Relaxed point defects in CuIn2AsS2 (I-4m2)

Each is one defect in a periodic cell, named by the atoms that it adds and removes. Nearby atoms may have rearranged, and its site needn't be the most stable one. Unless it was free, the lattice is the bulk crystal's, which may come from another functional.

One interstitial Cu atom (As9Cu10In18S18, charge +1), loosely relaxed in r2SCAN:
55
Lattice="-6.1494 -6.1494 -8.4081 -6.1494 6.1494 -8.4081 6.1494 -6.1494 -8.4081" pbc="T T T"
Cu -6.125 -6.147 -25.189
As -6.127 -4.106 -21.015
In -2.031 -10.246 -19.384
In -6.123 -6.141 -19.411
In -2.033 -6.132 -19.401
In -10.223 -2.064 -19.408
In -6.124 -2.068 -19.418
In -2.033 -2.064 -19.4
S -4.082 -6.152 -17.934
S -8.168 -2.033 -17.941
S -4.085 -2.036 -17.939
Cu -4.098 -4.093 -16.887
Cu -4.082 -8.202 -16.811
Cu -8.176 0.001 -16.793
S -2.037 -8.209 -15.676
S -10.224 -0.001 -15.663
S -6.125 0.01 -15.669
S -2.042 0.009 -15.676
S -6.126 -4.099 -15.614
S -2.043 -4.101 -15.622
Cu -4.061 -4.099 -14.388
In -2.024 -10.25 -14.198
In -1.97 -6.222 -14.171
In -10.223 -2.041 -14.194
In -6.189 -1.975 -14.157
In -1.969 -1.98 -14.171
As 0.045 -6.151 -12.573
As -4.078 -6.11 -12.601
As -4.075 -2.088 -12.6
As 0.046 -2.053 -12.573
As -8.205 -2.045 -12.559
As -4.075 2.048 -12.604
As -8.178 2.052 -12.595
In 0.016 -4.103 -10.985
In -4.077 0.012 -10.996
In -4.079 -4.1 -10.914
S -6.141 -4.096 -9.495
S -2.015 -4.093 -9.497
S 2.063 -4.093 -9.52
S -6.131 -0.011 -9.519
S -2.02 -0.004 -9.527
S -6.129 4.115 -9.525
Cu -5.972 2.05 -8.533
Cu -2.078 2.057 -8.485
Cu 2.062 -6.14 -8.408
Cu -6.12 -2.053 -8.367
Cu -2.026 -2.045 -8.379
S 0.027 -2.06 -7.26
S -4.073 -2.047 -7.25
S -4.053 2.051 -7.236
In -4.075 -4.101 -5.787
In 0.017 -4.101 -5.782
In -4.074 -0.006 -5.783
In -0.042 -0.074 -5.749
As -2.056 0.001 -4.149

One interstitial Cu atom (As9Cu10In18S18, charge -1), loosely relaxed in r2SCAN:
55
Lattice="-6.1494 -6.1494 -8.4081 -6.1494 6.1494 -8.4081 6.1494 -6.1494 -8.4081" pbc="T T T"
As -6.137 -4.057 -21.092
In -2.013 -6.18 -19.478
In -6.092 -6.119 -19.506
In -10.22 -1.994 -19.537
In -6.103 -1.983 -19.515
In -2.022 -2.028 -19.483
S -4.06 -6.139 -18.01
S -8.158 -2.039 -18.046
S -4.07 -2.031 -18.02
S -0.818 -10.256 -17.578
Cu -4.079 -8.208 -16.869
Cu -8.164 -4.104 -16.935
Cu -4.07 -4.089 -16.865
Cu -0.1 -0.078 -16.852
Cu -0.089 -8.153 -16.838
S -10.195 0.051 -15.794
S -6.123 -4.097 -15.746
S -2.045 -4.091 -15.678
S -6.086 -0.024 -15.691
S -2.115 -8.105 -15.594
S -2.12 -0.071 -15.601
In -10.186 -2.025 -14.347
In -6.016 -6.121 -14.24
In -5.963 -2.084 -14.222
In -2.176 -6.091 -14.13
In -2.149 -2.081 -14.136
As 0.066 -1.971 -12.76
As 0.024 -6.108 -12.735
As -8.125 -2.015 -12.745
As -8.152 2.046 -12.651
As -4.067 2.013 -12.6
As -4.133 -5.923 -12.454
As -4.081 -2.371 -12.44
Cu -2.892 -4.191 -11.529
In 4.026 -4.104 -11.226
In 0.248 -4.027 -11.203
In -4.055 -0.138 -11.128
S -1.626 -4.094 -9.681
In -4.531 -4.11 -9.644
S 2.128 -4.086 -9.624
S -6.115 -0.01 -9.601
S -1.998 -0.018 -9.631
S -6.128 4.083 -9.598
Cu -1.914 -6.131 -8.552
Cu 2.059 -6.107 -8.46
Cu -1.936 -2.086 -8.525
Cu -6.157 2.03 -8.453
S -4.053 -2.086 -7.38
S -4.063 2.052 -7.38
S 0.062 -2.04 -7.278
In 4.08 -4.088 -5.87
In -4.087 -0.016 -5.927
In -4.06 -4.096 -5.825
In 0.068 -4.108 -5.834
As -2.012 -0.043 -4.341

One interstitial Cu atom (As9Cu10In18S18, atomic moments summing to 0.8 μB), loosely relaxed in r2SCAN:
55
Lattice="-6.1494 -6.1494 -8.4081 -6.1494 6.1494 -8.4081 6.1494 -6.1494 -8.4081" pbc="T T T"
As -6.157 -4.087 -21.06
In -10.179 -2.079 -19.623
In -2.018 -10.215 -19.464
In -6.104 -6.15 -19.474
In -2.015 -6.124 -19.459
In -6.111 -2.032 -19.485
In -2.021 -2.004 -19.459
S -4.067 -6.113 -17.995
S -8.172 -2.024 -18.042
S -4.076 -2.012 -18.008
Cu -4.081 -8.178 -16.871
Cu -8.18 -4.067 -16.907
Cu -4.071 -4.066 -16.871
Cu 0.024 -8.057 -16.781
Cu -0.22 -0.118 -16.788
S -6.133 -4.059 -15.765
S -2.057 -8.163 -15.7
S -2.009 -4.045 -15.745
S -6.191 0.036 -15.74
S -2.177 -0.028 -15.654
S -10.24 0.039 -15.589
In -2.048 -10.23 -14.266
In -6.023 -6.081 -14.266
In -1.979 -6.099 -14.301
In -6.097 -2.027 -14.279
In -2.15 -2.061 -14.178
As 0.085 -6.149 -12.693
As -0.009 -2.025 -12.679
As -4.091 1.955 -12.665
As -3.989 -6.004 -12.65
As -4.156 -2.24 -12.579
As -8.145 -2.017 -12.65
As -8.151 2.091 -12.627
Cu -3.08 -4.039 -11.633
In 0.143 -4.086 -11.117
In -4.062 -0.134 -11.098
In -4.379 -5.381 -9.887
S -1.927 -3.984 -9.692
S 2.089 -4.059 -9.588
S -6.111 0.046 -9.591
S -2.016 0.046 -9.623
S -6.096 4.089 -9.615
S -6.396 -4.002 -9.322
Cu -2.058 -6.073 -8.549
Cu 1.984 -6.118 -8.481
Cu -1.984 -1.982 -8.491
Cu -6.103 2.07 -8.456
S -4.033 -2.02 -7.313
S 0.035 -2.01 -7.299
S -4.047 2.073 -7.315
In 0.02 -4.067 -5.86
In -4.073 -4.006 -5.77
In -3.984 0.025 -5.839
In -4.07 4.062 -5.786
As -1.936 0.04 -4.241
